Relaxed structures: P6422 TaSi2(10-11) on R-3m Sr2NI(11-20)

3 cells of TaSi2(10-11) on 2 of Sr2NI(11-20), with [2-1-1-3] along [1-10-1]; the film is strained by −0.6% and −2.9% in the plane and +0.7% along its normal. The learned potential PET-MAD placed the film on the substrate, for up to three pairs of terminations. DFT then relaxed up to 6 Å on each side of the interface, with the rest of the substrate held and the rest of the film rigid, and the same atoms of each slab alone.

The strained slab of P6422 TaSi2(10-11) alone (72 Si and 36 Ta atoms), relaxed in r2SCAN+rVV10:
108
Lattice="2.311 7.7118 0 -13.8658 0 0 0 0 26.88" pbc="T T F"
Si -7.112 0.588 6.769
Si -10.963 3.159 6.771
Si -0.947 5.729 6.77
Si -11.534 0.067 7.272
Si -1.519 2.637 7.271
Si -5.372 5.208 7.272
Ta -3.011 0.58 7.363
Ta -6.864 3.151 7.363
Ta -10.715 5.721 7.364
Ta -9.397 1.307 7.91
Ta 0.617 3.878 7.91
Ta -3.234 6.448 7.909
Si -5.37 1.254 8.318
Si -9.223 3.825 8.321
Si 0.792 6.395 8.323
Ta -0.04 0.757 8.459
Ta -3.891 3.328 8.458
Ta -7.743 5.899 8.458
Si -11.716 2.021 8.878
Si -1.702 4.592 8.878
Si -5.553 7.162 8.878
Si -7.563 1.883 9.579
Si -11.416 4.454 9.58
Si -1.402 7.026 9.579
Si -2.337 1.421 9.659
Si -6.188 3.992 9.658
Si -10.04 6.563 9.659
Si -10.222 0.046 10.235
Si -0.207 2.617 10.235
Si -4.059 5.188 10.234
Si -4.742 2.176 10.712
Si -8.593 4.748 10.714
Si 1.421 7.319 10.714
Ta -9.961 2.561 10.761
Ta 0.053 5.132 10.761
Ta -3.799 7.703 10.761
Ta -12.545 0.757 11.379
Ta -2.53 3.327 11.379
Ta -6.382 5.898 11.379
Ta -3.191 0.245 11.95
Si -8.487 0.68 11.982
Ta -7.042 2.815 11.95
Si -12.339 3.25 11.982
Ta -10.894 5.386 11.95
Si -2.325 5.821 11.982
Si -0.976 1.473 12.483
Si -4.827 4.044 12.483
Si -8.679 6.614 12.483
Si -10.717 1.341 13.1
Si -0.703 3.911 13.1
Si -4.555 6.482 13.1
Si -5.478 0.884 13.16
Si -9.33 3.455 13.16
Si 0.684 6.025 13.16
Si -3.339 2.089 13.769
Si -7.191 4.66 13.769
Si -11.042 7.23 13.769
Si -7.858 1.651 14.263
Ta -13.087 2.037 14.312
Si -11.71 4.222 14.263
Ta -3.072 4.608 14.312
Si -1.695 6.793 14.263
Ta -6.924 7.178 14.312
Ta -1.798 0.226 14.885
Ta -5.65 2.797 14.885
Ta -9.501 5.367 14.885
Ta -10.152 2.279 15.444
Ta -0.138 4.849 15.444
Ta -3.989 7.42 15.444
Si -11.615 0.155 15.492
Si -1.6 2.725 15.492
Si -5.452 5.296 15.492
Si -4.117 0.921 15.994
Si -7.968 3.492 15.994
Si -11.82 6.062 15.994
Si 0.024 0.794 16.616
Si -3.828 3.365 16.616
Si -7.679 5.936 16.616
Si -8.588 0.341 16.666
Si -12.439 2.912 16.666
Si -2.425 5.482 16.666
Si -6.432 1.534 17.305
Si -10.284 4.104 17.305
Si -0.27 6.675 17.305
Ta -2.339 1.506 17.727
Ta -6.191 4.076 17.727
Ta -10.042 6.647 17.727
Si -10.971 1.108 17.792
Si -0.957 3.678 17.792
Si -4.809 6.249 17.792
Ta -8.729 2.263 18.391
Ta 1.285 4.833 18.391
Ta -2.566 7.404 18.391
Ta -13.301 1.763 18.945
Ta -3.287 4.334 18.945
Ta -7.138 6.905 18.945
Si -4.717 2.176 19.052
Si -8.569 4.746 19.052
Si 1.445 7.317 19.052
Si -7.194 0.393 19.507
Si -11.045 2.964 19.507
Si -1.031 5.534 19.507
Si -2.979 0.446 20.114
Si -1.711 2.558 20.09
Si -6.831 3.016 20.114
Si -5.563 5.129 20.09
Si -10.683 5.587 20.114
Si -9.415 7.699 20.09
